Relaxed point defects in BiPt5Y10 (P4/nbm)

Each is one defect in a periodic cell, named by the atoms that it adds and removes. Nearby atoms may have rearranged, and its site needn't be the most stable one. Unless it was free, the lattice is the bulk crystal's, which may come from another functional.

One interstitial H atom (Bi2HPt10Y20, net moment 1 μB), relaxed in r2SCAN with the lattice free:
33
Lattice="7.8362 0 0 0 7.8362 0 0 0 13.1756" pbc="T T T"
Bi 7.834 0.001 -0.001
Bi 3.916 3.919 -0.001
Y 2.687 1.23 1.588
Y 6.602 2.686 1.574
Y 1.23 5.151 1.574
Y 5.145 6.607 1.588
Pt 4.998 1.083 3.404
Pt 1.071 2.845 3.399
Pt 6.761 4.992 3.399
Pt 2.834 6.755 3.404
Y 7.834 0.001 3.584
Y 3.916 3.919 3.584
Y 2.665 1.251 5.261
Y 6.592 2.676 5.251
Y 1.24 5.161 5.251
Y 5.167 6.586 5.261
H 3.916 0.001 6.587
Pt 7.834 0.001 6.587
Pt 3.916 3.919 6.587
Y 5.167 1.251 7.912
Y 1.24 2.676 7.922
Y 6.592 5.161 7.922
Y 2.665 6.586 7.912
Y 7.834 0.001 9.59
Y 3.916 3.919 9.59
Pt 2.834 1.083 9.77
Pt 6.761 2.845 9.774
Pt 1.071 4.992 9.774
Pt 4.998 6.755 9.77
Y 5.145 1.23 11.585
Y 1.23 2.686 11.599
Y 6.602 5.151 11.599
Y 2.687 6.607 11.585
